Relaxed surfaces of GaAlTeO6 (P42nm)

Miller indices refer to the conventional cell with roughly a = 4.5 Å, c = 8.8 Å. A slab's termination, or an adsorbate's site, needn't be the most stable one. Unless it was free, the lattice is the bulk crystal's, which may come from another functional.

A (110) slab (8 Al, 8 Ga, 48 O and 8 Te atoms), relaxed in r2SCAN+rVV10:
72
Lattice="6.3517 0 0 0 8.8419 0 0 0 26.3183" pbc="T T F"
O 0 7.285 6.995
O 0 1.531 7.059
O 0 4.416 7.075
Ga 0 0.027 8.008
Al 0 2.902 8.136
O 1.967 2.911 8.246
O 4.385 2.911 8.246
Te 0 5.881 8.216
O 1.993 5.932 8.259
O 4.358 5.932 8.259
O 2 8.803 8.288
O 4.352 8.803 8.288
Te 3.176 1.455 8.534
Ga 3.176 4.451 8.53
Al 3.176 7.32 8.576
O 0 4.397 9.521
O 0 1.513 9.591
O 0 7.3 9.559
O 3.176 1.502 10.384
O 3.176 4.388 10.413
O 3.176 7.331 10.375
Ga 0 4.416 11.442
Al 0 7.342 11.434
Te 0 1.466 11.476
O 1.258 5.92 11.547
O 5.094 5.92 11.547
O 1.223 8.809 11.544
O 5.129 8.809 11.544
O 1.278 2.912 11.565
O 5.074 2.912 11.565
Al 3.176 2.932 11.679
Te 3.176 5.88 11.651
Ga 3.176 8.83 11.71
O 3.176 1.501 12.88
O 3.176 4.403 12.851
O 3.176 7.313 12.907
O 0 1.501 13.438
O 0 7.313 13.411
O 0 4.403 13.467
Al 0 2.932 14.639
Ga 0 8.83 14.608
Te 0 5.88 14.668
Te 3.176 1.466 14.843
O 1.898 2.912 14.753
O 4.454 2.912 14.753
O 1.918 5.92 14.771
O 4.433 5.92 14.771
O 1.953 8.809 14.774
O 4.399 8.809 14.774
Ga 3.176 4.416 14.877
Al 3.176 7.342 14.885
O 0 1.502 15.934
O 0 4.388 15.906
O 0 7.331 15.943
O 3.176 1.513 16.727
O 3.176 4.397 16.798
O 3.176 7.3 16.759
Al 0 7.32 17.742
Te 0 1.455 17.784
Ga 0 4.451 17.788
O 1.176 8.803 18.03
O 5.176 8.803 18.03
O 1.209 2.911 18.072
O 5.142 2.911 18.072
O 1.183 5.932 18.059
Te 3.176 5.881 18.102
O 5.169 5.932 18.059
Al 3.176 2.902 18.182
Ga 3.176 0.027 18.311
O 3.176 4.416 19.244
O 3.176 1.531 19.259
O 3.176 7.285 19.323

A (101) slab (6 Al, 6 Ga, 36 O and 6 Te atoms), relaxed in r2SCAN+rVV10 with the first 18 atoms held:
54
Lattice="4.4913 0 0 0 9.9173 0 0 0 25.1531" pbc="T T F"
O 3.636 0.24 11.134
O 3.101 5.198 11.134
Al 2.246 3.495 11.229
Al 0 8.453 11.229
O 1.361 1.83 11.375
O 0.884 6.789 11.375
O 3.597 2.864 12.423
O 3.14 7.822 12.423
Te 0 1.178 12.571
Te 2.246 6.136 12.571
O 1.39 4.423 12.66
O 0.856 9.382 12.66
O 3.13 0.597 13.803
O 3.607 5.556 13.803
Ga 0 3.814 13.91
Ga 2.246 8.773 13.91
O 0.895 2.053 14.019
O 1.351 7.012 14.019
O 3.841 2.137 7.087
O 2.896 7.096 7.087
O 1.246 4.084 7.229
O 1 9.043 7.229
Al 0.078 0.557 7.603
Al 2.167 5.515 7.603
Te 0.069 3.229 8.464
O 3.554 4.868 8.453
Te 2.177 8.188 8.464
O 3.183 9.827 8.453
O 1.048 1.573 8.707
O 1.198 6.532 8.707
O 3.227 2.626 9.797
O 3.51 7.585 9.797
Ga 2.304 0.896 9.948
Ga 4.433 5.855 9.948
O 0.943 4.122 9.959
O 1.303 9.08 9.959
Al 2.188 1.448 15.199
O 3.157 3.127 15.191
Al 0.058 6.407 15.199
O 3.579 8.085 15.191
O 0.993 4.755 15.363
O 1.252 9.714 15.363
O 3.396 0.743 16.405
O 3.341 5.702 16.405
O 1.337 2.418 16.619
O 0.909 7.377 16.619
Te 2.311 4.084 16.656
Te 4.426 9.043 16.656
Ga 4.39 1.803 17.593
Ga 2.347 6.762 17.593
O 3.476 3.301 17.97
O 3.261 8.26 17.97
O 0.678 0.168 18.067
O 1.567 5.127 18.067

A (100) slab (6 Al, 6 Ga, 36 O and 6 Te atoms), relaxed in r2SCAN+rVV10:
54
Lattice="4.4913 0 0 0 8.8419 0 0 0 27.2779" pbc="T T F"
O 3.88 1.555 7
O 3.775 7.271 6.977
O 3.758 4.435 7.066
Ga 4.298 0.055 7.882
Al 4.36 2.9 8.009
Te 4.399 5.878 8.057
O 0.975 1.507 8.826
O 0.958 4.398 8.783
O 0.996 7.301 8.781
O 3.17 2.928 9.414
O 3.143 5.922 9.447
O 3.132 8.791 9.421
Te 2.225 1.456 10.24
Ga 2.196 4.408 10.294
Al 2.211 7.348 10.264
O 1.301 5.925 11.12
O 1.349 8.804 11.097
O 1.312 2.899 11.151
O 3.565 1.493 11.635
O 3.548 7.319 11.642
O 3.589 4.397 11.674
Al 4.462 2.917 12.507
Te 4.458 5.882 12.525
Ga 4.464 8.837 12.502
O 0.861 1.495 13.377
O 0.842 4.395 13.362
O 0.877 7.322 13.402
O 3.123 2.901 13.876
O 3.107 5.916 13.9
O 3.088 8.816 13.915
Te 2.213 1.461 14.753
Ga 2.218 4.416 14.776
Al 2.216 7.338 14.771
O 1.302 2.899 15.636
O 1.319 5.914 15.643
O 1.343 8.818 15.603
O 3.557 7.32 16.127
O 3.547 1.504 16.158
O 3.595 4.383 16.181
Al 4.456 2.927 17.013
Te 4.471 5.877 17.038
Ga 4.442 8.829 16.984
O 0.897 1.501 17.831
O 0.886 4.37 17.856
O 0.924 7.349 17.863
O 3.242 2.881 18.497
O 3.221 5.928 18.452
O 3.204 8.819 18.495
Te 2.153 1.457 19.221
Al 2.115 7.321 19.269
Ga 2.053 4.476 19.396
O 1.512 0.014 20.212
O 1.529 2.85 20.301
O 1.634 5.976 20.278

A (201) slab (10 Al, 10 Ga, 60 O and 10 Te atoms), relaxed in r2SCAN+rVV10 with the first 37 atoms held:
90
Lattice="4.4913 0 0 0 18.2453 0 0 0 26.4707" pbc="T T F"
O 3.14 9.942 11.076
Ga 0 16.033 11.23
O 1.361 3.866 11.369
O 3.636 2.261 11.483
Te 2.246 8.329 11.59
O 0.895 14.339 11.723
O 3.13 12.871 11.831
Al 0 0.62 11.949
O 1.39 6.678 12.054
O 3.597 5.104 12.165
Ga 2.246 11.195 12.318
O 0.884 17.273 12.457
O 3.101 15.669 12.571
Te 0 3.491 12.678
O 1.351 9.501 12.811
O 3.607 8.033 12.92
Al 2.246 14.027 13.037
O 0.856 1.84 13.142
O 3.14 0.266 13.253
Ga 0 6.357 13.406
O 1.361 12.436 13.545
O 3.636 10.831 13.66
Te 2.246 16.899 13.767
O 0.895 4.663 13.899
O 3.13 3.196 14.008
Al 0 9.19 14.126
O 1.39 15.247 14.23
O 3.597 13.674 14.341
Ga 2.246 1.52 14.495
O 0.884 7.598 14.634
O 3.101 5.993 14.748
Te 0 12.061 14.855
O 1.351 18.071 14.988
O 3.607 16.603 15.096
Al 2.246 4.352 15.214
O 0.856 10.41 15.318
O 3.14 8.836 15.43
O 3.95 3.36 7.097
O 3.81 6.223 7.638
O 1.03 0.377 7.904
Al 0.115 1.852 7.973
O 2.921 16.645 8.179
Te 4.444 4.662 8.395
O 3.923 9.233 8.414
O 1.06 3.105 8.839
O 3.19 1.418 8.911
Ga 4.346 7.607 8.988
O 1.235 13.75 9.053
Al 2.196 15.186 9.057
O 3.686 11.948 9.247
Te 2.218 18.006 9.281
O 1.043 5.827 9.423
O 3.192 4.303 9.723
Al 4.345 10.299 9.751
O 1.231 16.465 9.882
O 3.566 14.79 10.054
Ga 2.258 2.602 10.241
O 0.972 8.694 10.23
O 3.152 7.066 10.399
Te 0.038 13.121 10.415
O 1.307 0.952 10.554
O 3.534 17.73 10.718
Al 2.251 5.491 10.89
O 0.936 11.48 10.897
Ga 4.48 14.901 15.527
O 1.279 2.724 15.732
O 3.586 1.115 15.923
Te 2.269 7.262 16.006
O 0.945 13.283 16.05
O 3.23 11.777 16.235
Al 0.033 17.759 16.237
O 1.353 5.557 16.339
O 3.429 3.884 16.529
O 0.968 16.16 16.728
Ga 2.024 10.093 16.796
O 3.257 14.501 17.029
Te 4.457 2.379 17.144
O 1.41 8.374 17.237
Ga 4.416 5.23 17.431
O 3.461 6.735 17.437
Al 2.151 12.837 17.357
O 0.908 0.68 17.49
O 3.357 17.221 17.606
O 1.663 11.331 18.051
Te 2.192 15.712 18.055
O 0.686 3.702 18.287
Ga 2.387 0.299 18.523
O 3.282 1.85 18.587
O 1.53 14.121 18.713
O 1.721 16.964 19.407

A (101) slab (10 Al, 10 Ga, 60 O and 10 Te atoms), relaxed in r2SCAN+rVV10 with the first 34 atoms held:
90
Lattice="4.4913 0 0 0 9.9173 0 0 0 33.1618" pbc="T T F"
O 1.39 4.423 12.66
O 0.856 9.382 12.66
O 3.13 0.597 13.803
O 3.607 5.556 13.803
Ga 0 3.814 13.91
Ga 2.246 8.773 13.91
O 0.895 2.053 14.019
O 1.351 7.012 14.019
O 3.101 3.164 15.139
O 3.636 8.123 15.139
Al 2.246 1.461 15.233
Al 0 6.419 15.233
O 0.884 4.755 15.379
O 1.361 9.714 15.379
O 3.597 0.83 16.428
O 3.14 5.788 16.428
Te 2.246 4.102 16.575
Te 0 9.061 16.575
O 1.39 2.389 16.664
O 0.856 7.348 16.664
O 3.607 3.522 17.807
O 3.13 8.48 17.807
Ga 0 1.78 17.914
Ga 2.246 6.739 17.914
O 0.895 0.019 18.023
O 1.351 4.978 18.023
O 3.101 1.13 19.143
O 3.636 6.089 19.143
Al 0 4.385 19.237
Al 2.246 9.344 19.237
O 0.884 2.721 19.384
O 1.361 7.68 19.384
O 3.14 3.754 20.432
O 3.597 8.713 20.432
O 3.846 2.128 7.079
O 2.891 7.087 7.079
O 1.248 4.079 7.219
O 0.997 9.038 7.219
Al 0.077 0.55 7.603
Al 2.168 5.508 7.603
Te 0.075 3.222 8.453
O 3.553 4.859 8.453
Te 2.171 8.181 8.453
O 3.184 9.818 8.453
O 1.051 1.565 8.706
O 1.194 6.524 8.706
O 3.236 2.615 9.783
O 3.501 7.573 9.783
O 0.949 4.115 9.946
O 1.297 9.073 9.946
Ga 2.304 0.884 9.958
Ga 4.433 5.843 9.958
O 3.637 0.227 11.144
O 3.1 5.186 11.144
Al 2.265 3.487 11.188
Al 4.472 8.446 11.188
O 1.382 1.835 11.383
O 0.863 6.793 11.383
O 3.603 2.865 12.421
O 3.134 7.824 12.421
Te 0.011 1.179 12.575
Te 2.235 6.138 12.575
Te 2.255 2.067 20.575
Te 4.482 7.026 20.575
O 1.39 0.356 20.674
O 0.855 5.314 20.674
O 3.629 1.48 21.807
O 3.108 6.438 21.807
O 1.354 2.958 22.015
Ga 2.229 4.709 21.952
O 0.892 7.917 22.015
Ga 0.017 9.667 21.952
Al 0.062 2.347 23.203
O 3.576 4.02 23.21
Al 2.184 7.305 23.203
O 3.161 8.978 23.21
O 1.005 0.7 23.383
O 1.241 5.658 23.383
O 3.347 1.638 24.417
O 3.39 6.596 24.417
O 0.913 3.318 24.626
O 1.332 8.277 24.626
Te 2.316 0.021 24.674
Te 4.421 4.98 24.674
Ga 2.348 2.698 25.603
Ga 4.389 7.656 25.603
O 3.262 4.193 25.989
O 3.475 9.151 25.989
O 1.571 1.064 26.083
O 0.675 6.023 26.083
